Relaxed point defects in LaOSe (Cmce)

Each is one defect in a periodic cell, named by the atoms that it adds and removes. Nearby atoms may have rearranged, and its site needn't be the most stable one. Unless it was free, the lattice is the bulk crystal's, which may come from another functional.

One La vacancy (La15O16Se16, charge -3), loosely relaxed in r2SCAN:
47
Lattice="6.8103 3.0436 -6.0805 6.8103 -3.0436 6.0805 0 -12.1743 0" pbc="T T T"
Se 6.797 -6.95 -5.281
Se 6.761 -0.889 -5.266
Se 6.834 -9.922 -3.933
Se 6.769 -3.881 -3.893
La 9.065 -6.122 -3.058
La 9.091 0.027 -3.051
La 4.527 -6.098 -3.014
La 4.509 0.017 -2.975
Se 6.866 -2.226 -2.166
Se 6.784 -8.329 -2.142
O 3.617 -10.423 -1.743
O 3.564 -1.678 -1.727
O 10.21 -4.519 -1.551
O 10.205 -10.604 -1.456
O 10.163 -7.568 -1.455
O 3.352 -7.538 -1.523
O 3.345 -4.568 -1.524
O 10.229 -1.472 -1.543
Se 6.832 -11.306 -0.812
Se 6.768 -5.2 -0.799
La 11.401 -12.173 0.003
La 4.477 -9.212 0.016
La 9.085 -9.136 0.007
La 2.245 -6.09 -0.001
La 11.311 -6.087 0.004
La 4.47 -2.963 -0.015
La 9.087 -3.04 -0.014
Se 6.769 -6.965 0.804
Se 6.835 -0.883 0.81
O 10.232 -10.702 1.544
O 10.208 -7.654 1.548
O 3.355 -7.608 1.518
O 3.358 -4.637 1.518
O 10.163 -4.608 1.454
O 10.211 -1.571 1.456
O 3.575 -10.497 1.735
O 3.634 -1.755 1.749
Se 6.787 -3.827 2.137
Se 6.869 -9.948 2.156
La 4.517 -12.196 2.982
La 9.086 -12.202 3.048
La 4.529 -6.067 3.014
La 9.061 -6.051 3.057
Se 6.765 -8.299 3.891
Se 6.834 -2.254 3.948
Se 6.759 -11.278 5.259
Se 6.799 -5.212 5.277

One O vacancy (La16O15Se16, charge +2), loosely relaxed in r2SCAN:
47
Lattice="6.8103 3.0436 -6.0805 6.8103 -3.0436 6.0805 0 -12.1743 0" pbc="T T T"
Se 6.826 -0.832 -5.259
Se 7.006 -6.976 -5.224
Se 6.803 -3.824 -3.955
Se 6.822 -9.976 -3.86
La 4.554 -6.048 -3.092
La 4.55 -0.012 -3.022
La 9.081 -0.021 -3.02
La 8.992 -5.917 -2.899
Se 6.837 -8.252 -2.207
Se 6.799 -2.242 -2.162
O 10.228 -7.574 -1.675
O 3.446 -7.546 -1.557
O 3.397 -4.528 -1.551
O 10.266 -10.633 -1.491
O 10.179 -4.488 -1.511
O 3.352 -1.505 -1.543
O 10.224 -1.47 -1.504
O 3.378 -10.626 -1.377
Se 6.818 -11.316 -0.868
Se 6.783 -5.173 -0.769
La 4.638 -8.981 -0.174
La 2.143 -0.172 -0.132
La 11.355 -12.192 0.049
La 9.069 -9.146 -0.02
La 2.262 -6.075 -0.024
La 11.368 -6.071 -0.018
La 4.524 -3.042 -0.008
La 9.079 -3.006 0.037
Se 6.811 -6.935 0.84
Se 6.797 -0.853 0.795
O 10.22 -7.647 1.449
O 10.2 -10.674 1.525
O 3.411 -7.763 1.505
O 3.405 -4.607 1.517
O 10.23 -4.604 1.519
O 3.393 -1.442 1.527
O 10.219 -1.545 1.59
Se 6.632 -10.018 2.146
Se 6.787 -3.833 2.191
La 9.061 -12.166 3.044
La 4.547 -6.079 3.029
La 9.07 -6.114 2.989
La 4.645 -12.32 3.172
Se 6.77 -8.346 3.849
Se 6.835 -2.213 3.94
Se 6.796 -5.261 5.202
Se 6.852 -11.329 5.305

One O vacancy (La16O15Se16, charge -2), loosely relaxed in r2SCAN:
47
Lattice="6.8103 3.0436 -6.0805 6.8103 -3.0436 6.0805 0 -12.1743 0" pbc="T T T"
Se 6.831 -0.715 -5.422
Se 6.993 -6.988 -4.989
Se 6.827 -3.644 -4.113
Se 6.786 1.935 -3.905
La 4.628 -6.044 -3.056
La 9.099 0.004 -3.054
La 4.504 0.012 -3.046
La 8.931 -5.907 -2.886
Se 6.798 -1.98 -2.316
Se 6.869 -8.204 -2.159
O 10.205 -7.56 -1.583
O 3.416 -4.517 -1.552
O 10.197 -10.635 -1.454
O 3.465 -7.55 -1.543
O 10.223 -4.47 -1.525
O 3.366 -1.51 -1.544
O 10.216 -1.458 -1.499
O 3.374 -10.632 -1.385
Se 6.805 -5.076 -1.136
Se 6.805 -11.344 -0.829
La 4.704 -8.973 -0.11
La 2.13 -0.168 -0.133
La 9.02 -9.119 0.043
La 2.296 -6.071 -0.024
La 11.351 -6.065 -0.016
La 4.601 -3.067 -0.049
La 9.019 -3.032 -0.022
La 11.353 -0.018 0.037
Se 6.779 -0.857 0.889
Se 6.8 -7.185 1.083
O 10.198 -10.686 1.536
O 3.412 -7.752 1.495
O 10.243 -7.659 1.482
O 3.432 -4.601 1.501
O 10.219 -4.594 1.5
O 3.393 -1.462 1.501
O 10.168 -1.535 1.557
Se 6.825 -4.08 2.011
Se 6.617 -10.195 2.321
La 4.618 -6.111 2.974
La 9.012 -6.128 2.955
La 9.046 -12.173 3.082
La 4.632 -12.302 3.23
Se 6.779 -14.141 3.96
Se 6.821 -8.466 4.092
Se 6.801 -5.174 4.924
Se 6.855 -11.323 5.478

One O vacancy (La16O15Se16, charge -4), relaxed in r2SCAN:
47
Lattice="6.8103 3.0436 -6.0805 6.8103 -3.0436 6.0805 0 -12.1743 0" pbc="T T T"
Se 6.944 -6.587 -4.978
Se 6.782 -1.208 -4.984
Se 6.793 -10 -4.24
Se 6.84 -3.99 -3.475
La 4.459 -6.072 -3.073
La 8.966 0.002 -3.053
La 9.182 -5.973 -2.955
La 4.645 -0.005 -3.05
Se 6.831 -8.136 -2.601
Se 6.805 -2.15 -1.837
O 10.249 -7.591 -1.571
O 3.43 -1.473 -1.565
O 3.383 -10.616 -1.49
O 10.182 -10.648 -1.507
O 3.393 -7.579 -1.55
O 3.385 -4.527 -1.499
O 10.262 -4.487 -1.482
O 10.209 -1.469 -1.531
Se 6.823 -10.998 -1.143
Se 6.828 -5.574 -1.096
La 4.673 -9.059 -0.202
La 2.129 -0.128 -0.198
La 9.023 -9.161 -0.045
La 11.414 -6.053 0.041
La 2.247 -6.049 0.033
La 11.344 -0.02 -0.032
La 4.563 -3.026 0.075
La 9.044 -3.039 0.067
Se 6.826 -7.207 0.78
Se 6.71 -0.836 1.119
O 10.144 -10.696 1.492
O 3.476 -7.681 1.489
O 10.208 -7.633 1.475
O 3.403 -4.601 1.548
O 10.234 -4.593 1.53
O 3.342 -1.559 1.525
O 10.198 -1.574 1.561
Se 6.827 -4.074 1.813
Se 6.644 -10.11 2.205
La 4.659 -6 3.021
La 9.004 -6.046 2.993
La 8.96 -12.233 3.055
La 4.708 -12.341 3.207
Se 6.807 -8.208 3.823
Se 6.738 -14.155 4.274
Se 6.911 -5.204 4.997
Se 6.837 -11.025 5.334

One O vacancy (La16O15Se16, charge +1, atomic moments summing to 0.3 μB), relaxed in r2SCAN:
47
Lattice="6.8103 3.0436 -6.0805 6.8103 -3.0436 6.0805 0 -12.1743 0" pbc="T T T"
Se 6.816 -0.847 -5.254
Se 6.913 -6.955 -5.245
Se 6.823 -9.972 -3.89
Se 6.809 -3.852 -3.924
La 4.553 -6.066 -3.069
La 9.025 -5.981 -2.953
La 4.547 0.005 -3.036
La 9.08 -0.013 -3.037
Se 6.828 -8.277 -2.205
Se 6.8 -2.224 -2.173
O 10.225 -7.571 -1.596
O 3.385 -10.613 -1.463
O 10.236 -10.619 -1.505
O 3.42 -7.554 -1.546
O 3.4 -4.525 -1.538
O 10.197 -4.506 -1.524
O 3.383 -1.489 -1.535
O 10.221 -1.474 -1.513
Se 6.812 -11.309 -0.843
Se 6.797 -5.214 -0.804
La 4.595 -9.029 -0.111
La 2.212 -0.096 -0.086
La 11.362 -12.181 0.025
La 9.071 -9.13 -0.007
La 2.266 -6.08 -0.012
La 11.357 -6.086 -0.008
La 4.533 -3.046 0.003
La 9.08 -3.023 0.016
Se 6.806 -6.944 0.832
Se 6.796 -0.851 0.811
O 10.205 -10.68 1.521
O 3.405 -7.713 1.511
O 10.219 -7.648 1.49
O 3.408 -4.614 1.52
O 10.227 -4.603 1.519
O 3.401 -1.519 1.523
O 10.217 -1.547 1.549
Se 6.703 -9.978 2.164
Se 6.804 -3.858 2.179
La 9.062 -12.17 3.035
La 4.547 -6.082 3.032
La 9.075 -6.098 3.014
La 4.598 -12.263 3.131
Se 6.792 -8.318 3.883
Se 6.816 -2.218 3.913
Se 6.807 -5.247 5.232
Se 6.829 -11.318 5.272

One O vacancy (La16O15Se16, charge -3, atomic moments summing to 0.3 μB), relaxed in r2SCAN:
47
Lattice="6.8103 3.0436 -6.0805 6.8103 -3.0436 6.0805 0 -12.1743 0" pbc="T T T"
Se 6.817 -0.873 -5.552
Se 6.913 -7.021 -4.949
Se 6.813 -3.618 -4.099
Se 6.793 1.878 -4.028
La 4.523 0.03 -3.07
La 9.082 0.013 -3.079
La 4.63 -6.059 -3.021
La 8.938 -5.959 -2.888
Se 6.795 -1.95 -2.333
Se 6.846 -8.14 -2.022
O 10.211 -7.57 -1.562
O 10.205 -10.625 -1.481
O 3.446 -7.556 -1.529
O 3.407 -4.517 -1.545
O 10.219 -4.484 -1.524
O 3.38 -1.487 -1.539
O 10.207 -1.457 -1.508
O 3.397 -10.617 -1.438
Se 6.808 -4.981 -1.111
Se 6.811 -11.317 -0.873
La 4.686 -8.998 -0.06
La 4.604 -3.06 -0.053
La 2.168 -0.116 -0.099
La 9.012 -9.11 0.049
La 2.3 -6.086 -0.012
La 11.33 -6.084 -0.009
La 9.011 -3.034 -0.04
La 11.369 -0.014 0.03
Se 6.794 -0.857 0.845
Se 6.809 -7.129 1.166
O 10.208 -10.694 1.532
O 3.398 -7.722 1.516
O 10.243 -7.666 1.505
O 3.423 -4.599 1.501
O 10.207 -4.593 1.502
O 3.424 -1.504 1.502
O 10.167 -1.537 1.534
Se 6.8 -4.01 2.032
Se 6.722 -10.207 2.287
La 4.597 -6.106 2.982
La 9.024 -6.119 2.97
La 9.06 -12.172 3.082
La 4.602 -12.274 3.173
Se 6.811 -14.133 3.986
Se 6.812 -8.562 4.097
Se 6.804 -5.204 4.911
Se 6.835 -11.322 5.522

One O vacancy (La16O15Se16, charge -5, atomic moments summing to 0.3 μB), relaxed in r2SCAN:
47
Lattice="6.8103 3.0436 -6.0805 6.8103 -3.0436 6.0805 0 -12.1743 0" pbc="T T T"
Se 6.902 -6.553 -4.94
Se 6.778 -1.266 -4.943
Se 6.803 -9.986 -4.286
Se 6.84 -3.996 -3.444
La 4.444 -6.071 -3.067
La 9.202 -5.996 -2.975
La 4.656 -0.002 -3.047
La 8.951 0.003 -3.045
Se 6.837 -8.135 -2.627
Se 6.808 -2.161 -1.79
O 10.257 -7.6 -1.56
O 3.433 -1.468 -1.564
O 10.191 -10.654 -1.526
O 3.385 -10.617 -1.512
O 3.382 -7.575 -1.548
O 3.378 -4.524 -1.49
O 10.259 -4.494 -1.479
O 10.195 -1.466 -1.535
Se 6.81 -10.919 -1.162
Se 6.837 -5.596 -1.132
La 4.655 -9.054 -0.191
La 2.144 -0.109 -0.192
La 9.029 -9.168 -0.054
La 11.406 -6.051 0.043
La 2.235 -6.036 0.038
La 11.354 -0.027 -0.046
La 4.573 -3.024 0.087
La 9.035 -3.041 0.079
Se 6.838 -7.244 0.77
Se 6.752 -0.881 1.14
O 10.152 -10.7 1.484
O 3.47 -7.66 1.489
O 10.205 -7.631 1.484
O 10.226 -4.592 1.539
O 3.354 -1.559 1.535
O 3.394 -4.587 1.553
O 10.218 -1.584 1.557
Se 6.808 -4.127 1.767
Se 6.683 -10.119 2.208
La 8.947 -12.242 3.049
La 4.666 -5.99 3.022
La 8.979 -6.036 2.997
La 4.714 -12.346 3.164
Se 6.795 -8.195 3.819
Se 6.756 -14.125 4.335
Se 6.887 -5.195 4.965
Se 6.84 -10.997 5.331

One Se vacancy (La16O16Se15, charge -2), loosely relaxed in r2SCAN:
47
Lattice="6.8103 3.0436 -6.0805 6.8103 -3.0436 6.0805 0 -12.1743 0" pbc="T T T"
Se 6.813 -6.954 -5.45
Se 6.814 -0.752 -4.99
Se 6.804 -3.977 -4.034
Se 6.793 -8.72 -3.28
La 4.609 -6.11 -3.08
La 9.017 -6.11 -3.082
La 4.519 -0.129 -2.965
La 9.111 -0.13 -2.966
Se 6.812 -10.59 -1.598
Se 6.828 -1.972 -1.645
O 3.371 -10.705 -1.472
O 10.249 -10.703 -1.472
O 3.467 -7.643 -1.511
O 10.151 -7.641 -1.513
O 3.411 -4.58 -1.521
O 10.215 -4.58 -1.523
O 3.341 -1.561 -1.508
O 10.294 -1.559 -1.51
Se 6.818 -5.409 -0.972
La 4.534 -9.21 0.024
La 9.087 -9.216 0.026
La 2.21 -6.141 -0.009
La 11.414 -6.147 -0.005
La 4.52 -3.109 -0.011
La 9.117 -3.111 -0.013
La 2.23 -0.03 0.046
La 11.399 -0.027 0.047
Se 6.826 -12.419 0.529
Se 6.814 -7.102 0.761
O 3.39 -10.705 1.525
O 10.238 -10.709 1.527
O 3.411 -7.712 1.52
O 10.211 -7.718 1.521
O 3.413 -4.676 1.52
O 10.217 -4.685 1.525
O 3.371 -1.618 1.552
O 10.272 -1.623 1.551
Se 6.811 -10.366 2.051
Se 6.82 -3.989 2.055
La 4.512 -12.216 3.04
La 9.115 -12.221 3.033
La 4.605 -6.189 3.049
La 9.025 -6.192 3.046
Se 6.815 -2.275 3.75
Se 6.809 -8.058 3.993
Se 6.813 -11.391 4.942
Se 6.816 -5.082 5.536

One Se vacancy (La16O16Se15, charge -4), relaxed in r2SCAN:
47
Lattice="6.8103 3.0436 -6.0805 6.8103 -3.0436 6.0805 0 -12.1743 0" pbc="T T T"
Se 6.802 -0.625 -5.147
Se 6.82 -7.524 -4.765
Se 6.8 -4.112 -4.561
La 4.597 -5.98 -3.106
La 9.021 -5.997 -3.098
La 4.588 -0.013 -3.041
La 9.027 -0.002 -3.045
Se 6.926 -9.434 -2.893
Se 6.805 -1.938 -2.228
O 3.384 -4.477 -1.574
O 10.234 -4.466 -1.573
O 3.399 -1.47 -1.577
O 10.215 -1.467 -1.577
O 3.44 -10.65 -1.538
O 10.197 -10.647 -1.537
O 3.498 -7.558 -1.549
O 10.135 -7.551 -1.544
Se 6.821 -5.176 -1.307
Se 6.827 -11.127 -0.803
La 4.636 -3.06 -0.104
La 8.983 -3.052 -0.112
La 2.295 0.018 -0.053
La 11.329 0.029 -0.063
La 4.613 -9.115 0.004
La 9.005 -9.108 -0.008
La 2.315 -6.07 -0.02
La 11.304 -6.058 -0.015
Se 6.796 -7.403 0.954
Se 6.812 -0.658 1.013
O 3.368 -1.549 1.449
O 3.425 -10.657 1.456
O 10.21 -10.652 1.457
O 3.431 -7.622 1.505
O 10.179 -7.612 1.504
O 3.433 -4.601 1.464
O 10.184 -4.592 1.468
O 10.276 -1.537 1.457
Se 6.811 -4.07 1.979
Se 6.817 -10.244 2.58
La 4.649 -6.077 2.943
La 8.965 -6.076 2.943
La 4.456 -12.179 3.028
La 9.171 -12.181 3.023
Se 6.82 -14.036 3.922
Se 6.81 -8.386 4.154
Se 6.809 -5.073 5.189
Se 6.81 -11.925 5.383

One Se vacancy (La16O16Se15, charge -3, atomic moments summing to 0.7 μB), loosely relaxed in r2SCAN:
47
Lattice="6.8103 3.0436 -6.0805 6.8103 -3.0436 6.0805 0 -12.1743 0" pbc="T T T"
Se 6.807 -6.961 -5.454
Se 6.814 -0.842 -4.983
Se 6.798 -3.993 -4.051
Se 6.801 -8.69 -3.449
La 4.62 -6.115 -3.106
La 9.007 -6.114 -3.106
La 4.535 -0.114 -2.937
La 9.094 -0.116 -2.936
Se 6.81 -10.605 -1.611
Se 6.833 -1.97 -1.588
O 3.36 -10.705 -1.467
O 10.261 -10.703 -1.468
O 3.478 -7.636 -1.529
O 10.139 -7.635 -1.53
O 3.407 -4.582 -1.528
O 10.222 -4.582 -1.53
O 3.345 -1.556 -1.495
O 10.29 -1.554 -1.498
Se 6.819 -5.371 -0.999
La 4.545 -9.218 0.002
La 9.072 -9.227 0.004
La 2.21 -6.156 -0.027
La 11.417 -6.165 -0.023
La 4.516 -3.109 0
La 9.124 -3.112 -0.002
La 2.219 -12.2 0.076
La 11.407 -12.198 0.077
Se 6.823 -12.492 0.748
Se 6.813 -7.097 0.722
O 3.407 -10.711 1.53
O 10.217 -10.715 1.533
O 3.404 -7.711 1.507
O 10.214 -7.719 1.507
O 3.407 -4.676 1.518
O 10.228 -4.687 1.521
O 3.365 -1.628 1.568
O 10.277 -1.633 1.567
Se 6.805 -10.282 1.999
Se 6.826 -3.99 2.089
La 9.077 -12.225 3.047
La 4.587 -6.175 3.034
La 9.045 -6.18 3.032
La 4.547 -12.219 3.05
Se 6.81 -8.021 3.902
Se 6.818 -2.349 3.875
Se 6.815 -11.255 4.861
Se 6.814 -5.113 5.59

One interstitial La atom (La17O16Se16, charge +3), loosely relaxed in r2SCAN:
49
Lattice="6.8103 3.0436 -6.0805 6.8103 -3.0436 6.0805 0 -12.1743 0" pbc="T T T"
Se 7.146 -6.954 -5.16
Se 6.852 -0.7 -5.129
Se 6.85 -3.984 -3.886
Se 6.83 -9.997 -3.81
La 9.191 -6.051 -2.965
La 4.514 0.006 -3.04
La 9.097 0.024 -3.033
La 4.567 -6.031 -2.726
Se 6.784 -2.206 -2.3
Se 6.823 -8.202 -2.23
O 3.407 -10.6 -1.542
O 10.477 -7.503 -1.487
O 10.235 -4.431 -1.479
O 3.415 -1.493 -1.537
O 10.202 -1.446 -1.501
O 10.16 -10.478 -1.399
O 3.441 -7.525 -1.441
O 3.415 -4.505 -1.439
Se 6.711 -11.436 -0.954
Se 6.874 -5.268 -0.799
La 2.269 -0.03 -0.081
La 8.477 -9.321 -0.011
La 4.47 -9.109 0.028
La 11.431 -5.725 0.014
La 4.571 -3.018 0.022
La 8.992 -2.991 -0.004
La 11.411 -0.206 0.004
La 11.406 -8.992 0.083
La 2.261 -6.022 0.111
Se 6.824 -6.902 0.927
Se 6.845 -0.754 0.892
O 3.431 -10.691 1.489
O 10.382 -10.638 1.504
O 10.309 -7.632 1.535
O 10.194 -4.531 1.5
O 10.229 -1.55 1.482
O 3.405 -1.546 1.496
O 3.428 -7.615 1.579
O 3.42 -4.548 1.561
Se 6.808 -3.866 2.258
Se 6.812 -10.082 2.359
La 4.515 -12.171 2.835
La 9.2 -12.159 3.008
La 9.119 -6.082 3.031
La 4.562 -6.031 3.036
Se 6.797 -2.097 3.85
Se 6.857 -8.21 3.859
Se 7.211 -11.409 5.23
Se 6.853 -5.307 5.157

One interstitial La atom (La17O16Se16, charge +2, atomic moments summing to 0.7 μB), loosely relaxed in r2SCAN:
49
Lattice="6.8103 3.0436 -6.0805 6.8103 -3.0436 6.0805 0 -12.1743 0" pbc="T T T"
Se 6.867 -0.694 -5.111
Se 7.041 -7.129 -5.014
Se 6.841 -3.96 -3.977
Se 6.82 -10.09 -3.703
La 9.146 -6.068 -2.999
La 4.521 0.002 -3.006
La 9.128 0.032 -2.997
La 4.599 -6.069 -2.765
Se 6.798 -2.212 -2.327
Se 6.79 -8.302 -2.104
O 3.389 -10.605 -1.529
O 3.454 -7.529 -1.46
O 10.456 -7.5 -1.504
O 3.437 -4.517 -1.472
O 10.234 -4.441 -1.504
O 3.413 -1.498 -1.523
O 10.222 -1.454 -1.472
O 10.215 -10.484 -1.408
Se 6.748 -11.478 -0.857
Se 6.874 -5.153 -0.867
La 4.481 -9.113 0.019
La 11.498 -9.019 0.037
La 11.464 -5.739 -0.045
La 4.573 -3.016 0.016
La 9.01 -3.003 0.005
La 2.245 -0.019 -0.046
La 8.558 -9.246 0.057
La 2.265 -6.027 0.07
La 11.423 -0.208 0.065
Se 6.816 -6.797 0.867
Se 6.846 -0.888 0.931
O 3.422 -10.696 1.49
O 10.315 -10.651 1.501
O 10.298 -7.681 1.504
O 10.228 -4.551 1.483
O 3.426 -4.538 1.548
O 10.224 -1.561 1.52
O 3.413 -1.537 1.511
O 3.413 -7.617 1.561
Se 6.727 -9.961 2.214
Se 6.826 -3.85 2.337
La 4.549 -12.156 2.832
La 9.134 -12.153 3.039
La 9.154 -6.09 3.002
La 4.548 -6.027 3.018
Se 6.837 -8.119 3.745
Se 6.8 -2.103 3.984
Se 7.135 -11.156 5.09
Se 6.859 -5.344 5.142

One interstitial O atom (La16O17Se16, charge -2), loosely relaxed in r2SCAN:
49
Lattice="6.8103 3.0436 -6.0805 6.8103 -3.0436 6.0805 0 -12.1743 0" pbc="T T T"
Se 7.031 -7.008 -5.341
Se 6.811 -0.937 -5.299
Se 6.86 -3.848 -3.955
Se 6.842 -9.924 -3.933
La 4.508 -6.025 -3.325
La 9.081 -6.076 -3.094
La 4.584 -0.035 -3.077
La 9.091 -0.025 -3.061
Se 6.797 -8.295 -2.181
Se 6.838 -2.261 -2.165
O 10.139 -7.532 -1.682
O 10.183 -10.684 -1.601
O 3.451 -7.574 -1.589
O 10.179 -4.519 -1.578
O 3.461 -10.634 -1.545
O 3.385 -4.472 -1.458
O 10.223 -1.492 -1.526
O 3.461 -1.444 -1.492
Se 6.83 -11.312 -0.829
Se 6.778 -5.21 -0.843
La 2.346 -6.089 -0.088
La 2.352 -12.16 0.021
La 11.325 -12.146 -0.002
La 4.573 -9.112 -0.045
La 9.143 -9.116 0.006
La 4.554 -3.058 -0.013
La 9.133 -3.109 -0.001
La 11.303 -6.372 0.079
O 11.317 -8.68 0.429
Se 6.737 -6.949 0.788
Se 6.832 -0.891 0.79
O 10.118 -10.839 1.533
O 3.508 -10.713 1.498
O 3.437 -7.65 1.485
O 3.43 -4.619 1.532
O 10.217 -4.594 1.545
O 3.442 -1.568 1.535
O 10.275 -1.614 1.5
O 9.769 -7.488 1.799
Se 6.772 -3.835 2.128
Se 6.812 -9.936 2.155
La 4.536 -6.112 3.039
La 4.566 -12.17 3.103
La 9.096 -12.216 3.055
La 8.959 -5.989 3.137
Se 6.748 -8.351 3.95
Se 6.836 -2.277 3.944
Se 7.03 -11.321 5.233
Se 6.76 -5.175 5.347

One interstitial O atom (La16O17Se16, charge -4), loosely relaxed in r2SCAN:
49
Lattice="6.8103 3.0436 -6.0805 6.8103 -3.0436 6.0805 0 -12.1743 0" pbc="T T T"
Se 6.795 -0.933 -5.327
Se 7.075 -6.659 -5.112
Se 6.822 -10.091 -3.91
Se 6.89 -4.051 -3.728
La 4.434 -6.051 -3.288
La 9.235 -6.05 -3.076
La 4.572 -0.025 -3.066
La 9.058 -0.019 -3.063
Se 6.821 -8.101 -2.427
Se 6.8 -2.109 -2.185
O 10.21 -7.555 -1.653
O 10.151 -10.673 -1.605
O 3.432 -7.597 -1.573
O 10.246 -4.474 -1.575
O 3.454 -10.621 -1.542
O 3.373 -4.489 -1.476
O 10.219 -1.468 -1.532
O 3.428 -1.428 -1.486
Se 6.789 -5.545 -1.076
Se 6.817 -11.329 -0.771
La 4.6 -9.114 -0.061
La 2.327 -6.09 -0.077
La 2.301 -12.141 0.043
La 11.328 -12.137 0.006
La 9.117 -9.111 -0.001
La 4.563 -3.057 -0.027
La 9.123 -3.115 -0.016
La 11.363 -6.403 0.112
O 11.281 -8.742 0.447
Se 6.753 -7.067 0.781
Se 6.815 -0.958 0.915
O 3.55 -10.733 1.491
O 3.499 -7.611 1.462
O 3.397 -4.611 1.525
O 10.248 -4.595 1.542
O 3.421 -1.581 1.527
O 10.245 -1.623 1.501
O 10.061 -10.872 1.552
O 9.778 -7.424 1.764
Se 6.794 -3.924 1.764
Se 6.796 -9.938 2.152
La 4.6 -6.03 3.007
La 9.028 -12.261 3.077
La 4.616 -12.24 3.121
La 8.917 -5.92 3.086
Se 6.757 -8.321 3.937
Se 6.811 -2.209 4.307
Se 6.999 -11.209 5.22
Se 6.753 -5.154 5.222

One interstitial Se atom (La16O16Se17, charge -2), relaxed in r2SCAN:
49
Lattice="6.8103 3.0436 -6.0805 6.8103 -3.0436 6.0805 0 -12.1743 0" pbc="T T T"
Se 6.752 -0.824 -5.378
Se 7.093 -7.449 -4.845
Se 6.682 -3.838 -4.09
Se 6.71 -10.123 -3.759
La 4.487 -6.05 -3.179
La 9.032 -5.946 -3.163
La 4.543 -0.052 -3.107
La 9.003 -0.013 -3.086
Se 6.796 -2.236 -2.286
Se 6.669 -8.46 -2.027
O 3.549 -10.712 -1.676
O 9.961 -10.671 -1.646
O 3.424 -7.496 -1.595
O 9.819 -7.366 -1.637
O 3.412 -1.517 -1.552
O 3.39 -4.499 -1.513
O 10.162 -4.401 -1.535
O 10.186 -1.426 -1.54
Se 6.766 -5.175 -0.858
Se 6.747 -11.392 -0.765
Se 11.955 -8.816 -0.258
Se 1.413 -8.942 -0.178
La 2.355 -12.122 -0.069
La 11.312 -12.028 -0.064
La 4.506 -9.123 0.013
La 8.997 -9.1 -0.032
La 11.116 -6.061 -0.05
La 2.349 -6.048 -0.009
La 4.529 -3.017 -0.016
La 9.04 -2.964 -0.025
Se 6.766 -6.9 0.795
Se 6.767 -0.936 0.868
O 10.206 -1.544 1.449
O 3.54 -10.705 1.48
O 10.135 -10.737 1.523
O 3.429 -4.56 1.513
O 10.089 -4.577 1.505
O 3.361 -1.557 1.462
O 3.579 -7.495 1.59
O 9.925 -7.584 1.652
Se 6.791 -3.81 2.214
Se 6.796 -10.037 2.275
La 4.424 -12.157 3.033
La 9.112 -12.227 2.994
La 8.979 -6.078 3.083
La 4.573 -6.01 3.082
Se 6.759 -2.111 3.916
Se 6.757 -8.445 4.058
Se 6.789 -5.083 5.259

La in place of one O atom (La17O15Se16, charge +1, atomic moments summing to 1.1 μB), relaxed in r2SCAN:
48
Lattice="6.8103 3.0436 -6.0805 6.8103 -3.0436 6.0805 0 -12.1743 0" pbc="T T T"
Se 6.869 -1.121 -5.394
Se 7.11 -7.059 -4.983
Se 6.576 1.859 -4.244
Se 6.776 -3.801 -3.975
La 8.725 -8.972 -3.208
La 9.001 -0.175 -3.096
La 4.596 0.001 -3.131
La 4.707 -6.154 -3.002
La 8.958 -5.664 -2.904
Se 6.789 -2.176 -2.218
O 10.139 -7.513 -1.728
O 10.098 -10.441 -1.577
O 3.414 -7.614 -1.562
O 3.487 -1.546 -1.569
O 3.323 -10.675 -1.521
Se 6.691 -8.106 -1.54
O 3.54 -4.581 -1.518
O 10.256 -4.41 -1.5
O 10.216 -1.419 -1.519
Se 6.784 -11.377 -0.888
Se 6.823 -4.89 -0.822
La 2.086 -0.204 -0.406
La 4.449 -9.142 -0.07
La 2.3 -6.081 -0.079
La 11.405 -6.069 -0.092
La 11.33 -12.137 0.007
La 4.554 -3.016 0.039
La 9.087 -2.991 0.049
La 9.064 -9.108 0.217
Se 6.775 -0.9 0.847
Se 6.916 -6.472 1.007
O 10.24 -10.681 1.538
O 10.362 -7.686 1.477
O 3.41 -7.637 1.518
O 3.434 -4.562 1.513
O 10.312 -4.589 1.463
O 10.161 -1.512 1.524
O 3.197 -1.434 1.523
Se 6.706 -9.979 2.002
Se 6.925 -4.097 2.375
La 9.045 -12.17 3.036
La 9.284 -6.154 2.987
La 4.59 -6.025 3.028
La 4.951 -12.181 3.234
Se 6.873 -8.139 3.551
Se 6.753 -2.101 3.956
Se 6.924 -5.574 5.004
Se 6.854 -11.123 5.242

La in place of one O atom (La17O15Se16, charge +3, atomic moments summing to 1.1 μB), loosely relaxed in r2SCAN:
48
Lattice="6.8103 3.0436 -6.0805 6.8103 -3.0436 6.0805 0 -12.1743 0" pbc="T T T"
Se 6.827 -0.957 -5.436
Se 6.936 -7.049 -5.151
Se 6.606 2.031 -4.093
Se 6.76 -3.744 -4.001
La 9.002 -9.001 -3.159
La 9.015 -0.228 -3.076
La 4.61 -0.023 -3.119
La 4.59 -6.041 -3.022
La 8.92 -5.635 -2.917
Se 6.802 -2.319 -2.101
Se 6.647 -8.053 -1.965
O 10.132 -7.506 -1.724
O 10.193 -10.461 -1.609
O 3.427 -1.506 -1.611
O 3.41 -10.633 -1.5
O 3.434 -7.568 -1.537
O 3.431 -4.515 -1.547
O 10.23 -4.42 -1.523
O 10.231 -1.432 -1.544
Se 6.827 -11.237 -0.959
Se 6.805 -5.114 -0.6
La 2.233 -0.118 -0.321
La 4.553 -9.052 -0.062
La 2.3 -6.074 -0.05
La 11.327 -6.063 -0.051
La 11.34 -12.152 -0.022
La 4.511 -3.028 -0.007
La 9.112 -2.978 0.043
La 9.043 -9.135 0.203
Se 6.809 -0.83 0.67
Se 6.809 -6.919 0.974
O 10.234 -10.654 1.518
O 3.396 -7.659 1.533
O 10.24 -7.643 1.486
O 3.425 -4.607 1.52
O 10.243 -4.598 1.488
O 3.28 -1.47 1.522
O 10.228 -1.52 1.522
Se 6.756 -10.05 2.123
Se 6.803 -3.73 2.091
La 9.149 -12.169 3.03
La 9.093 -6.104 2.984
La 4.63 -6.049 3.023
La 5.106 -12.306 3.19
Se 6.818 -8.446 3.898
Se 6.869 -2.22 3.952
Se 6.82 -5.287 5.109
Se 6.902 -11.327 5.42
